Relaxed structures: LaPt on amorphous Al2O3

The learned potential PET-MAD made the oxide and the electrode by melting and quenching. DFT then relaxed the atoms toward forces of 0.1 eV/Å.

A periodic stack of oxide and electrode (Al58La24O87Pt23), relaxed in r2SCAN:
192
Lattice="10.5 0 0 0 10.5 0 0 0 27.8822" pbc="T T T"
O 0.728 7.071 0.141
Al 1.519 3.248 0.308
Al 4.646 1.612 0.523
O 3.282 2.758 0.461
O 6.46 7 0.504
O 8.81 8.562 0.574
Al 8.438 10.439 0.564
O 1 1.618 1.078
O 0.13 4.13 1.063
Al 5.001 6.146 1.094
O 2.13 9.529 1.209
Al 10.326 5.868 1.273
O 3.387 6.726 1.421
Al 9.242 2.921 1.603
Al 7.444 8.037 1.578
O 9.097 1.1 1.726
O 7.093 9.739 1.744
O 5.555 1.552 2.048
O 7.687 3.645 2.233
O 5.635 5.201 2.401
Al 0.25 1.11 2.64
O 9.043 5.959 2.565
O 0.869 6.44 2.641
Al 1.847 9.628 2.88
Al 6.342 0.178 2.954
Al 7.42 5.383 2.975
Al 2.534 6.67 3.002
Al 6.405 2.773 3.101
O 7.013 7.295 3.127
O 10.212 2.664 3.3
O 0.089 9.908 3.289
O 2.093 0.818 3.419
O 3.027 5.227 3.728
O 2.593 8.296 3.786
Al 4.693 5.016 3.908
Al 10.183 6.292 3.947
O 7.08 1.397 4.025
O 5.065 3.315 4.125
O 5.665 9.534 4.134
O 7.22 4.842 4.607
Al 6.182 7.813 4.603
O 4.973 6.532 4.859
O 10.204 7.716 4.93
Al 10.391 3.242 4.957
Al 10.239 9.463 5.024
Al 2.209 1.036 5.149
O 10.348 4.995 5.104
O 3.987 1.236 5.6
Al 2.587 8.529 5.603
Al 7.753 1.358 5.703
O 1.439 9.92 5.68
Al 5.063 10.267 5.682
O 8.865 10.385 5.657
O 1.149 2.268 5.762
Al 4.796 2.864 5.818
O 8.89 2.796 5.86
Al 7.659 4.119 6.12
O 7.098 7.906 6.102
O 4.103 8.995 6.224
Al 3.982 6.162 6.326
O 2.394 6.928 6.261
O 6.473 2.748 6.409
O 3.962 4.344 6.357
O 6.567 0.163 6.519
Al 7.92 9.309 6.977
La 0.184 6.571 7.205
O 7.834 5.331 7.401
O 9.509 8.569 7.449
O 5.082 6.438 7.641
Al 6.826 6.863 7.644
Al 3.591 3.928 8.161
La 0.677 1.87 8.265
La 5.917 1.167 8.771
Pt 1.341 4.487 9.003
Pt 6.852 8.673 9.399
Pt 1.76 8.619 9.528
Pt 8.61 1.536 9.661
Pt 3.407 0.324 9.754
La 8.287 4.399 9.798
La 4.414 7.256 9.781
La 9.462 9.22 9.759
Pt 0.345 2.852 11.111
La 3.522 3.154 11.126
La 0.949 6.262 11.299
Pt 6.454 2.779 11.437
La 1.621 0.003 11.979
Pt 5.67 5.259 11.959
La 5.543 10.468 12.159
Pt 4.917 7.781 12.625
La 8.74 1.779 12.815
Pt 9.344 4.711 12.83
La 7.804 7.111 12.8
Pt 9.895 8.959 12.806
Pt 3.104 5.757 13.027
Pt 3.508 1.583 13.741
La 1.333 3.505 14.043
Pt 3.292 9.309 14.152
La 5.397 3.509 14.515
La 1.093 7.317 14.815
Pt 1.236 0.624 15.093
La 5.093 7.154 15.372
La 9.063 9.959 15.621
Pt 7.334 1.754 15.721
La 8.647 4.589 15.854
Pt 8.066 7.366 16.26
La 4.357 0.318 16.422
Pt 3.032 2.802 16.472
Pt 0.819 4.675 16.803
Pt 1.413 9.084 17.014
La 0.669 1.717 17.749
Pt 6.24 5.592 17.658
Pt 3.916 8.217 17.68
La 3.304 5.202 18.169
La 10.365 7.033 18.344
La 6.687 8.54 18.579
La 7.059 2.958 18.662
Pt 9.735 3.895 19.021
Al 5.931 5.76 20.091
O 1.464 6.229 20.276
O 4.236 5.226 20.458
O 9.272 7.348 20.608
O 6.154 2.071 20.8
O 7.505 9.677 20.816
O 7.046 4.602 20.88
O 6.299 7.4 20.92
Al 8.839 4.142 21.342
Al 2.895 5.941 21.295
Al 6.465 0.444 21.406
Al 0.158 6.609 21.443
Al 8.005 8.129 21.547
O 4.901 10.045 21.945
Al 5.038 8.265 21.963
Al 6.279 3.428 22.081
O 3.543 7.4 22.061
O 9.967 5.206 22.38
O 8.066 3.05 22.589
O 0.827 7.759 22.589
O 2.175 5.387 22.816
O 6.73 0.788 23.095
O 5.794 4.684 23.202
O 4.648 2.421 23.253
O 8.555 8.054 23.262
Al 4.706 0.605 23.399
O 5.921 7.861 23.432
Al 2.401 7.092 23.57
O 2.785 0.89 23.799
Al 7.925 1.83 23.846
Al 0.623 4.988 23.805
Al 2.927 2.684 23.925
O 1.25 3.239 23.923
Al 5.606 6.138 24.004
Al 10.275 7.936 24.059
O 2.95 8.709 24.382
O 0.296 9.668 24.46
O 9.446 1.412 24.692
O 3.988 6.433 24.672
O 0.897 6.567 24.684
Al 7.276 8.214 24.663
Al 1.976 10.117 24.706
Al 5.257 2.468 25.146
O 5.038 0.68 25.16
O 7.014 2.499 25.179
Al 0.085 2.694 25.152
O 7.602 9.905 25.229
O 9.892 4.303 25.276
O 6.868 6.52 25.275
O 3.717 3.347 25.392
Al 9.349 10.158 25.432
Al 4.114 7.961 25.491
O 9.303 8.119 25.665
O 5.633 8.623 25.979
Al 6.071 10.292 26.318
O 2.044 10.387 26.495
O 0.991 2.376 26.605
O 7.258 4.421 26.806
Al 9.014 4.486 26.795
Al 6.534 5.958 26.888
Al 7.226 2.578 26.979
O 3.206 7.914 26.996
O 9.801 0.004 27.127
O 5.4 2.659 27.133
Al 3.859 3.938 27.069
Al 9.715 7.609 27.267
Al 0.827 0.794 27.429
O 7.167 0.767 27.413
O 2.298 4.826 27.44
O 4.866 5.394 27.38
O 8.874 2.892 27.642
O 9.101 5.99 27.688
Al 3.087 9.552 27.691
Al 2.375 6.565 27.777
O 4.576 10.479 27.754

A periodic stack of oxide and electrode (Al58La24O87Pt23), relaxed in r2SCAN:
192
Lattice="10.5 0 0 0 10.5 0 0 0 27.6456" pbc="T T T"
O 7.628 10.426 0.012
O 7.042 2.716 0.095
O 2.196 1.477 0.22
Al 8.262 1.505 0.495
O 6.811 7.626 0.594
Al 2.124 7.641 1.022
O 0.199 3.069 1.086
O 4.973 3.588 1.055
Al 6.786 4.315 1.082
O 2.157 9.45 1.061
O 4.031 7.724 1.172
Al 0.344 9.545 1.151
Al 1.3 4.499 1.39
Al 2.286 0.613 1.707
O 0.289 7.92 1.751
O 2.122 6.139 1.938
O 8.723 1.595 2.136
O 10.234 5.097 2.168
O 0.614 0.377 2.344
Al 9.479 3.438 2.324
O 6.204 5.646 2.253
Al 7.044 7.177 2.348
Al 3.99 3.149 2.457
O 7.78 3.92 2.504
O 2.441 3.879 2.644
O 3.551 1.348 2.827
Al 10.272 6.673 2.871
Al 4.242 7.829 2.921
O 5.947 8.296 3.206
O 8.57 7.135 3.287
Al 9.828 1.065 3.377
Al 2.36 5.417 3.657
Al 6.622 4.499 3.767
O 3.492 9.203 3.849
O 9.984 2.782 3.936
O 4.914 3.761 3.878
O 3.867 6.445 4.013
O 0.953 6.408 4.201
Al 3.998 0.404 4.28
O 9.418 10.434 4.555
O 5.79 0.339 4.686
Al 6.148 9.083 4.794
O 6.638 5.987 4.861
O 7.286 3.194 4.979
Al 8.302 6.776 5.15
O 2.33 4.145 5.154
O 9.175 5.25 5.248
Al 9.043 3.535 5.27
Al 5.039 6.452 5.422
Al 4.022 3.828 5.485
O 7.585 8.516 5.518
Al 6.396 1.818 5.652
Al 3.211 8.84 5.691
O 4.917 8.198 5.809
Al 9.141 9.357 5.828
O 3.295 0.119 5.918
Al 0.694 6.635 5.928
O 9.779 7.687 6.008
O 4.724 2.334 6.091
O 2.119 7.684 6.325
Al 1.156 3.594 6.534
O 4.503 5.193 6.483
O 9.949 2.784 6.616
O 7.304 1.523 7.099
O 0.957 5.294 7.069
Al 3.665 1.396 7.299
O 2.162 2.365 7.254
O 9.213 10.155 7.375
Al 9.039 1.456 7.695
La 2.941 6.187 8.259
La 6.514 9.977 8.76
La 6.33 3.504 8.943
La 9.6 8.275 9.031
Pt 7.755 5.916 9.055
La 1.621 1.406 9.654
Pt 4.583 1.507 9.708
Pt 4.167 8.321 9.682
Pt 9.286 1.588 10.119
Pt 2.831 4.142 10.084
Pt 1.551 8.848 10.164
La 9.944 4.35 10.428
Pt 7.806 9.224 11.151
La 6.095 6.753 11.29
La 2.08 6.604 11.913
La 4.031 9.963 11.978
La 7.114 1.583 12.114
Pt 7.506 4.442 12.223
Pt 0.816 2.014 12.342
La 10.337 9.851 12.482
La 3.802 3.271 12.572
Pt 10.005 5.631 13.003
Pt 6.557 9.533 13.561
Pt 4.107 5.913 13.75
Pt 2.002 8.748 14.104
La 8.317 7.435 14.489
Pt 5.2 1.45 14.561
La 9.921 3.137 14.564
La 2.4 0.934 15.044
La 6.3 4.435 14.96
La 4.599 8.219 15.435
La 1.139 6.271 15.571
Pt 10.116 9.119 15.881
Pt 1.996 3.409 16.391
La 7.368 10.423 16.42
Pt 8.893 5.161 16.623
Pt 3.907 5.29 16.723
Pt 10.494 1.219 16.751
Pt 7.82 2.645 16.791
Pt 6.519 6.696 17.061
La 4.889 2.591 17.556
Pt 4.328 10.303 17.573
La 1.542 9.536 18.063
Pt 1.434 6.604 18.401
La 9.033 7.403 18.397
La 0.193 3.576 18.5
La 4.356 6.804 19.013
Al 3.807 0.139 19.929
O 2.123 10.299 20.411
O 4.514 1.906 20.464
O 8.053 8.521 20.488
O 1.964 3.171 20.587
O 7.484 1.161 20.727
O 9.748 3.675 20.892
O 9.962 0.902 21.021
O 4.412 4.832 20.967
Al 3.597 3.267 21.146
Al 8.662 10.039 21.239
Al 8.828 2.239 21.277
O 4.912 10.082 21.315
Al 5.851 1.11 21.369
O 5.625 7.334 21.641
Al 7.542 7.263 21.625
Al 0.846 10.412 21.572
Al 0.8 3.742 21.738
O 7.25 5.411 22.067
Al 5.49 5.597 22.078
O 10.167 9.182 22.063
Al 4.781 8.718 22.399
O 1.54 5.066 22.628
O 8.005 10.288 22.884
O 5.907 1.731 23.027
O 8.295 2.671 22.954
O 3.621 3.218 23.003
O 1.524 0.215 23.198
O 8.121 7.713 23.216
O 0.546 2.878 23.313
Al 8.136 4.436 23.282
O 3.328 8.639 23.446
Al 3.077 4.889 23.459
O 4.757 5.546 23.712
Al 9.357 9.139 23.714
Al 7.506 1.231 23.758
O 5.685 9.037 23.884
O 9.546 5.145 24.025
Al 4.662 2.316 24.146
Al 1.814 9.225 24.149
Al 0.647 1.388 24.215
Al 0.6 4.388 24.356
Al 7.051 8.168 24.524
O 9.791 0.335 24.614
O 0.38 8.311 24.56
O 4.101 0.822 24.826
O 7.287 4.527 24.855
Al 4.252 9.505 24.898
O 2.202 5.053 24.969
Al 5.654 5.244 25.321
O 7.087 0.892 25.401
O 8.327 8.947 25.402
O 1.602 1.848 25.593
O 4.984 3.441 25.594
O 6.572 6.889 25.656
O 2.6 9.651 25.705
Al 8.872 4.853 25.832
O 10.311 3.81 25.954
Al 9.012 10.421 26.244
Al 2.936 0.859 26.337
Al 0.193 7.798 26.255
O 9.41 6.579 26.391
O 5.206 9.075 26.418
Al 2.656 5.571 26.581
O 4.418 6.058 26.575
Al 6.17 0.08 26.695
Al 7.79 6.883 26.99
O 1.712 7.087 26.98
O 9.668 1.396 27.076
Al 0.691 2.566 27.085
O 4.754 1.057 27.229
Al 5.339 2.693 27.209
O 10.226 9.279 27.162
O 7.656 5.155 27.387
Al 5.125 7.561 27.406
O 2.043 4.244 27.476

A periodic stack of oxide and electrode (Al58La24O87Pt23), relaxed in r2SCAN:
192
Lattice="10.5 0 0 0 10.5 0 0 0 28.2196" pbc="T T T"
O 8.701 8.428 0.127
O 6.462 0.069 0.317
O 0.987 0.663 0.352
O 8.633 1.839 0.485
O 6.094 7.42 0.464
Al 6.822 5.864 0.716
Al 7.008 8.88 0.716
Al 9.804 7.215 0.847
Al 10.151 1.397 1.233
Al 2.46 1.345 1.366
O 5.313 4.986 1.406
Al 3.763 5.991 1.359
Al 2.33 8.711 1.541
O 8.375 6.343 1.637
Al 7.435 0.872 1.756
O 0.825 7.669 1.813
O 6.331 2.196 2.064
O 3.427 2.693 2.083
Al 5.109 3.357 2.321
O 3.566 7.599 2.323
O 2.601 10.296 2.347
O 2.519 5.17 2.409
O 7.265 9.548 2.365
O 0.903 1.968 2.481
O 9.146 0.79 2.6
Al 1.403 6.399 3.033
Al 8.598 5.913 3.285
O 10.361 5.64 3.39
Al 2.734 3.53 3.52
Al 10.336 1.218 3.789
O 4.505 4.024 3.906
O 8.264 4.284 3.918
Al 7.306 8.966 4.026
Al 2.49 0.186 4.076
O 8.296 7.375 4.226
Al 3.931 7.805 4.163
O 2.074 7.235 4.447
O 5.724 8.244 4.42
O 2.934 1.827 4.541
Al 10.227 4.293 4.559
O 0.776 10.455 4.665
O 1.551 4.226 4.765
O 10.09 2.519 4.917
O 3.47 9.469 4.858
O 7.781 10.21 5.149
Al 4.778 4.751 5.477
O 4.429 6.491 5.488
Al 7.839 3.961 5.634
O 5.641 1.647 5.855
Al 8.773 6.955 5.931
Al 3.98 1.96 6.006
O 9.281 5.172 5.955
Al 1.414 7.277 6.089
Al 5.772 7.571 6.108
O 10.235 7.953 6.126
O 6.338 4.574 6.201
Al 7.079 0.812 6.324
Al 0.318 9.678 6.273
O 3.643 3.707 6.453
Al 1.927 4.234 6.535
O 8.166 2.427 6.58
Al 3.469 9.642 6.65
Al 9.967 2.14 6.679
O 7.328 7.303 6.757
O 1.885 8.845 6.875
O 1.806 5.908 7.07
O 4.889 8.738 7.139
O 10.107 0.467 7.184
O 3.311 0.792 7.159
O 0.718 3.215 7.319
O 6.926 0.004 7.927
La 6.274 4.143 8.727
Al 5.835 9.273 8.685
La 3.025 6.847 9.138
La 8.715 0.542 9.538
Pt 6.003 6.951 9.638
La 3.27 1.207 9.689
La 0.495 3.828 9.754
Pt 3.799 4.096 10.38
Pt 8.275 3.338 10.561
Pt 4.269 9.109 10.606
La 8.724 6.749 10.824
Pt 0.754 1.247 11.151
Pt 1.265 6.075 11.34
La 1.424 8.875 12.068
Pt 9.151 9.672 12.092
La 5.879 2.675 12.328
La 5.062 6.308 12.274
Pt 3.553 0.5 12.716
Pt 7.675 4.843 12.887
La 2.37 3.323 12.952
La 6.271 9.727 12.981
La 9.301 2.02 13.279
Pt 7.954 7.555 13.536
Pt 2.635 6.125 13.867
La 10.126 5.723 14.402
Pt 1.34 0.384 14.532
Pt 4.928 4.268 14.56
Pt 7.197 0.966 15.236
La 4.263 1.421 15.438
Pt 7.721 3.634 15.394
La 2.923 8.445 15.387
Pt 0.57 3.047 15.454
La 9.275 9.41 15.527
La 6.64 6.412 16.093
Pt 5.611 9.334 16.291
La 2.768 4.697 16.617
Pt 9.729 6.886 17.067
Pt 5.673 3.654 17.253
La 1.004 1.132 17.596
Pt 1.214 8.759 17.639
La 9.203 4.104 17.793
Pt 4.096 6.97 17.918
La 6.866 1.106 18.132
Pt 3.703 2.028 18.456
La 3.82 9.628 18.847
Pt 1.561 3.786 19.127
O 8.358 2.418 19.366
La 1.279 6.54 19.596
La 5.148 4.918 19.81
Al 8.437 9.844 20.675
Al 3.082 2.165 20.81
Al 7.954 2.414 21.061
O 2.543 9.338 21.096
O 7.045 6.037 21.241
O 10.215 9.519 21.242
O 9.882 6.479 21.269
O 6.53 3.38 21.389
O 3.237 6.428 21.418
O 7.476 0.697 21.609
O 4.693 1.216 21.614
O 1.397 1.66 21.573
O 5.305 8.686 21.563
Al 8.606 5.294 21.731
O 9.266 3.511 21.794
Al 1.227 10.332 21.756
O 3.757 3.624 21.857
Al 3.546 8.141 21.867
Al 6.644 7.541 22.051
O 8.09 8.535 22.082
Al 5.826 10.444 22.118
Al 9.804 8.021 22.159
Al 5.247 2.749 22.374
Al 0.455 3.043 22.413
Al 2.966 5.071 22.589
O 1.177 4.719 22.797
O 8.767 5.672 23.495
O 1.064 10.041 23.475
O 0.357 7.535 23.565
O 3.256 8.087 23.589
O 3.141 1.378 23.844
Al 0.073 5.794 23.806
O 6.194 7.142 23.769
O 5.551 10.193 23.834
O 5.78 2.426 24.011
O 3.835 5.412 24.038
O 0.472 2.428 24.091
Al 4.438 6.972 24.395
Al 1.664 0.867 24.516
Al 1.67 8.543 24.474
Al 4.619 1.149 24.646
Al 7.458 6.163 24.66
O 6.59 4.873 25.343
O 0.243 5.139 25.436
Al 5.814 9.356 25.409
Al 5.777 3.403 25.524
O 2.272 9.831 25.595
Al 0.456 3.217 25.732
O 2.003 7.185 25.819
O 4.192 2.776 25.879
O 8.57 6.756 25.948
O 4.689 7.957 25.882
O 7.404 9.168 25.924
O 5.021 0.25 26.155
O 1.403 1.595 26.208
O 10.386 9.281 26.443
Al 8.847 8.514 26.528
O 9.382 3.442 26.553
Al 9.253 5.29 26.764
Al 2.832 2.526 26.869
O 1.799 3.961 26.9
Al 1.547 5.759 26.862
Al 3.227 7.88 26.92
O 6.468 2.486 26.979
Al 1.273 10.164 27.044
Al 5.383 1.137 27.609
Al 8.012 3.038 27.603
O 10.488 6.095 27.84
O 7.814 4.799 27.905
O 3.044 6.359 27.972
O 2.486 9.039 28.05
O 3.603 1.485 28.123

A periodic stack of oxide and electrode (Al58La24O87Pt23), relaxed in r2SCAN:
192
Lattice="10.5 0 0 0 10.5 0 0 0 27.9098" pbc="T T T"
Al 4.988 5.059 0.286
O 8.088 0.447 0.38
O 5.13 3.133 0.444
Al 7.723 6.805 0.517
O 4.505 0.507 0.809
O 3.271 5.332 0.867
O 3.666 8.399 1.035
Al 2.056 7.411 1.132
Al 2.786 10.033 1.1
Al 0.73 1.991 1.184
Al 6.724 3.179 1.205
O 0.704 6.094 1.289
O 1.681 3.451 1.512
O 6.725 8.042 1.575
O 1.321 9.025 1.697
O 2.095 1.012 1.804
O 6.333 4.806 1.849
Al 5.071 8.124 2.072
Al 8.391 0.804 2.203
O 6.779 1.701 2.208
O 8.631 6.704 2.168
O 9.923 1.729 2.295
Al 5.284 0.776 2.354
Al 2.117 5.067 2.381
O 8.966 9.61 2.449
Al 2.654 2.413 2.845
Al 10.213 6.235 2.817
O 2.498 6.798 2.838
Al 7.986 8.22 2.828
Al 0.143 9.23 3.008
O 5.243 9.647 3.038
O 3.256 4.034 3.328
O 5.012 6.847 3.327
O 4.189 1.617 3.422
Al 6.274 5.571 3.469
O 0.678 5.057 3.744
O 10.299 7.69 3.813
Al 10.256 1.511 4.134
O 1.391 2.252 4.08
O 8.459 1.345 4.167
Al 3.351 7.189 4.379
O 7.227 8.418 4.408
O 0.127 10.272 4.408
O 7.67 5.811 4.631
O 5.646 4.432 4.671
Al 5.724 9.24 4.747
Al 3.967 4.219 4.908
O 2.033 8.147 5.127
Al 4.343 1.268 5.167
O 5.909 0.466 5.298
O 3.051 5.649 5.412
O 4.352 8.407 5.384
Al 1.256 5.091 5.469
O 2.841 0.466 5.594
Al 7.499 1.355 5.636
Al 0.368 7.876 5.646
Al 1.881 2.031 5.776
Al 7.791 7.309 5.794
O 3.709 2.757 5.866
Al 6.921 4.646 5.979
O 0.1 1.52 6.146
O 9.221 8.421 6.118
Al 9.963 10.229 6.191
O 7.167 2.912 6.322
Al 2.748 9.331 6.324
O 0.404 6.282 6.376
O 1.326 3.634 6.463
O 8.371 0.328 6.755
O 0.876 9.352 6.911
Al 0.19 2.703 7.644
O 9.456 3.888 7.924
Pt 7.015 6.205 7.881
La 4.312 6.802 8.032
La 7.456 9.342 8.372
Pt 4.178 9.707 8.442
La 9.902 6.046 8.604
La 7.452 3.266 8.848
La 3.678 2.05 8.97
La 1.403 9.493 9.357
Pt 0.868 1.72 9.762
Pt 6.127 0.776 10.032
Pt 4.557 4.577 10.294
Pt 9.196 8.536 10.414
Pt 2.788 6.806 10.563
La 7.12 6.267 11.087
La 1.559 3.992 11.427
La 8.959 0.768 11.644
La 4.52 9.252 11.599
Pt 2.634 0.996 11.841
Pt 9.332 4.756 11.862
La 5.276 2.41 12.319
La 0.447 7.45 12.457
Pt 7.767 8.546 12.86
La 4.076 5.795 13.29
Pt 7.852 3.047 13.466
Pt 10.333 10.027 14.046
Pt 2.968 3.208 14.14
Pt 5.372 8.29 14.216
Pt 0.851 5.526 14.389
La -0.001 2.568 14.758
La 8.083 6.067 14.765
La 2.879 10.466 14.755
Pt 2.846 7.48 15.208
La 7.574 10.264 15.213
La 5.957 2.919 15.959
Pt 5.542 5.718 16.205
La 0.161 8.088 16.441
La 2.63 4.922 16.715
Pt 3.058 2.105 16.785
Pt 9.953 4.779 16.767
Pt 5.156 0.448 17.195
Pt 8.782 2.309 17.323
Pt 7.831 8.063 17.295
La 4.815 8.212 17.425
Pt 2.26 9.677 17.552
La 0.955 1.469 18.518
La 7.837 5.254 18.566
La 7.598 0.285 18.856
O 9.256 5.913 20.418
O 10.422 0.411 20.684
O 2.628 0.496 20.721
O 7.347 4.004 21.137
O 7.766 1.367 21.167
O 1.202 8.114 21.225
Al 1.302 9.924 21.19
Al 10.148 7.16 21.287
Al 9.446 1.486 21.64
O 4.9 2.704 21.63
Al 8.878 4.623 21.561
Al 3.45 1.639 21.692
O 10.088 3.224 21.651
Al 6.657 2.566 21.838
O 2.538 3.162 22.058
O 0.717 5.822 22.133
Al 1.051 4.015 22.347
O 9.203 8.031 22.423
Al 2.106 7.049 22.528
O 6.433 7.128 22.494
O 3.386 5.728 22.556
Al 4.112 4.072 22.658
O 3.598 8.146 22.674
O 1.532 10.139 23.005
Al 4.814 6.797 23.125
O 4.007 0.722 23.208
O 8.816 5.296 23.197
Al 7.64 8.235 23.166
O 5.62 4.949 23.265
O 9.461 0.943 23.376
Al 3.215 9.659 23.439
O 7.05 9.788 23.521
O 6.631 1.985 23.634
Al 7.189 5.737 23.801
O 0.803 4.293 24.042
Al 10.395 5.898 24.035
Al 7.803 0.684 24.092
Al 0.438 0.381 24.173
O 1.218 7.24 24.189
Al 4.97 1.756 24.311
O 4.214 3.331 24.342
O 7.568 7.268 24.705
O 5.025 6.661 24.975
O 1.141 1.778 25.058
Al 5.1 4.789 25.148
O 3.203 9.078 25.11
O 6.94 4.732 25.407
Al 0.472 3.413 25.492
Al 1.557 8.305 25.625
O 0.647 9.867 25.607
O 9.795 5.71 25.664
O 8.07 0.516 25.85
O 9.301 3.031 25.854
O 4.784 1.028 25.953
Al 6.405 7.401 26.072
Al 4.228 9.819 26.345
Al 8.395 4.492 26.443
O 5.815 9.106 26.544
Al 1.464 0.86 26.568
O 4.143 4.606 26.628
O 1.081 4.418 26.872
Al 8.773 1.714 27.067
O 1.372 7.36 27.147
Al 7.518 9.755 27.072
O 2.669 2.297 27.227
O 7.993 8.083 27.183
O 2.665 10.201 27.239
Al 0.114 5.944 27.302
Al 4.326 1.82 27.507
O 0.085 1.438 27.567
Al 2.636 4.081 27.57
O 6.137 6.293 27.567
O 7.849 3.11 27.79
O 8.879 5.545 27.837

A periodic stack of oxide and electrode (Al58La24O87Pt23), relaxed in r2SCAN:
192
Lattice="10.5 0 0 0 10.5 0 0 0 27.2887" pbc="T T T"
Al 6.987 4.368 -0.001
O 10.15 10.351 0.059
O 7.577 8.665 0.251
Al 9.947 3.545 0.522
O 1.895 6.058 0.545
O 6.985 6.01 0.811
Al 0.268 6.536 0.81
O 1.229 3.396 1.168
O 4.44 1.961 1.272
O 9.11 2.118 1.273
O 4.112 4.807 1.292
O 9.889 5.12 1.507
O 2.597 9.828 1.496
Al 4.95 0.11 1.584
O 6.708 0.39 1.627
Al 7.348 2.028 1.627
O 6.576 3.646 1.562
Al 9.949 0.582 1.69
O 5.473 8.821 1.92
Al 7.301 9.219 1.932
Al 2.77 5.693 1.999
O 0.308 7.875 2.046
Al 4.922 3.466 2.134
O 0.894 1.223 2.393
Al 1.849 8.566 2.521
O 9.008 9.811 2.533
Al 7.015 6.106 2.592
O 3.066 7.332 2.676
O 7.795 7.694 2.849
Al 1.34 3.045 2.906
Al 2.431 0.56 3.049
Al 4.72 7.795 3.126
O 4.221 0.353 3.212
Al 9.588 4.904 3.236
Al 9.467 8.107 3.338
O 7.481 2.104 3.443
O 2.102 4.801 3.401
O 5.473 6.234 3.404
O 7.878 4.843 3.478
O 5.275 3.564 3.847
O 2.502 2.157 3.892
O 10.369 3.453 3.853
O 1.617 9.665 3.916
O 9.91 6.408 3.958
Al 7.103 3.593 4.504
O 4.677 8.748 4.598
Al 4.899 0.015 4.816
Al 7.946 1.107 4.829
Al 4.835 4.889 4.945
O 9.731 0.757 4.992
O 9.921 8.503 5.082
Al 2.255 5.271 5.205
O 6.549 0.233 5.259
O 3.727 6.276 5.299
Al 0.419 9.929 5.299
Al 10.078 2.501 5.352
Al 2.753 2.31 5.637
O 8.332 2.751 5.642
Al 10.02 6.764 5.692
O 3.38 3.954 5.762
O 6.373 4.728 5.79
O 3.67 0.774 5.916
Al 4.503 7.685 5.965
O 0.996 5.963 6.116
O 1.072 2.525 6.262
O 8.75 6.219 6.739
O 6.031 7.339 6.664
O 1.247 10.198 6.781
Al 7.001 5.908 7.063
O 3.7 8.595 7.164
Al 2.949 10.18 7.305
La 5.704 8.81 8.64
La 0.833 1.605 8.659
La 9.424 5.622 9.111
La 3.942 5.403 9.241
Pt 3.53 0.441 9.491
Pt 6.65 5.662 9.533
La 6.582 2.492 9.975
Pt 2.965 3.051 10.185
Pt 9.365 2.905 10.473
La 2.276 8.644 10.698
Pt 5.746 10.259 11.074
La 8.898 9.4 11.173
Pt 1.047 0.647 11.404
Pt 5.272 4.21 11.691
Pt 10.454 6.83 11.735
La 1.02 4.071 12.005
La 5.566 7.567 12.328
La 3.678 1.583 12.588
La 8.024 4.81 12.611
Pt 9.288 1.395 12.774
Pt 2.249 7.218 13.255
Pt 8.521 7.935 13.521
Pt 3.806 9.542 13.837
La 6.843 0.257 13.855
La 3.868 4.912 14.162
La 0.81 9.84 14.191
Pt 6.193 3.077 14.402
Pt 1.799 2.893 14.833
Pt 6.25 6.339 14.879
La 9.489 2.339 15.402
La 0.645 6.064 15.512
Pt 8.543 5.194 15.594
La 3.938 1.338 16.213
La 4.206 8.002 16.248
La 8.041 8.102 16.336
Pt 6.943 1.401 16.576
Pt 3.368 4.461 16.938
Pt 1.137 0.607 17.08
La 6.196 4.339 17.314
Pt 0.161 8.607 17.412
Pt 5.922 9.73 17.734
Pt 9.051 4.077 17.956
Pt 2.268 6.588 18.081
La 1.274 3.168 18.336
La 8.714 0.389 18.722
La 9.977 6.461 19.391
La 2.262 9.11 19.425
Al 5.687 8.815 19.948
Al 8.15 3.757 20.196
O 2.114 4.051 20.434
Al 2.662 5.811 20.4
O 8.116 1.986 20.69
O 6.68 4.591 20.69
O 7.046 9.897 20.739
O 6.543 7.423 20.92
O 1.541 7.132 21.024
O 9.609 8.688 21.048
O 4.244 9.018 20.983
O 9.509 3.907 21.408
Al 5.83 5.85 21.494
Al 7.917 8.492 21.464
Al 7.056 0.928 21.633
O 0.554 1.725 21.643
O 3.989 5.784 21.708
Al 1.677 3.198 21.874
O 9.653 6.327 21.974
Al 9.392 2.229 22.125
Al 0.225 7.701 22.067
O 5.656 1.591 22.249
O 1.801 9.634 22.309
Al 3.556 9.191 22.538
O 8.494 0.733 22.756
Al 1.444 0.767 22.844
O 2.683 2.048 22.811
Al 10.151 4.871 22.849
O 1.586 4.666 22.923
O 7.65 8.63 23.196
Al 4.396 1.957 23.345
Al 3.284 5.175 23.341
O 6.188 5.964 23.325
O 4.509 3.834 23.547
O 10 3.09 23.599
O 3.047 7.949 23.68
O 4.002 10.481 23.67
O 0.333 7.761 23.865
Al 6.627 7.523 24.092
Al 8.351 10.16 24.166
Al 6.018 4.417 24.287
Al 1.583 8.928 24.277
O 0.848 0.163 24.421
O 7.415 3.329 24.454
O 9.612 5.388 24.525
O 6.828 0.068 24.922
O 5.306 8.452 24.856
O 5.069 1.738 25.039
O 3.413 5.808 25.04
Al 9.467 7.117 25.003
Al 5.119 10.292 25.036
Al 9.206 3.677 25.056
O 9.185 9.02 25.182
O 8.921 1.275 25.344
Al 7.168 1.767 25.346
Al 3.767 7.564 25.33
O 7.548 6.958 25.467
Al 0.095 0.993 25.885
O 2.45 8.792 25.922
O 5.737 4.654 26.057
O 0.245 2.922 26.212
O 3.461 3.399 26.499
O 1.86 1.079 26.652
O 8.62 4.08 26.732
Al 4.084 5.185 26.663
Al 4.772 2.093 26.761
O 4.728 6.977 26.821
O 9.98 7.313 26.766
O 4.471 0.058 26.884
Al 1.898 2.812 26.943
Al 6.536 7.279 26.944
Al 9.196 8.929 26.896
O 6.61 2.211 26.969
Al 2.714 10.111 27.045
